Relaxed surfaces of MgPd2 (I4/mmm)

Miller indices refer to the conventional cell with roughly a = 2.9 Å, c = 11.2 Å. A slab's termination, or an adsorbate's site, needn't be the most stable one. Unless it was free, the lattice is the bulk crystal's, which may come from another functional.

A (001) slab (3 Mg and 6 Pd atoms), relaxed in r2SCAN:
9
Lattice="2.9909 0 0 0 2.9909 0 0 0 27.8621" pbc="T T F"
Pd 0 0 7.193
Mg 1.495 1.495 8.798
Pd 0 0 10.466
Pd 1.495 1.495 12.297
Mg 0 0 13.931
Pd 1.495 1.495 15.565
Pd 0 0 17.396
Mg 1.495 1.495 19.065
Pd 0 0 20.669
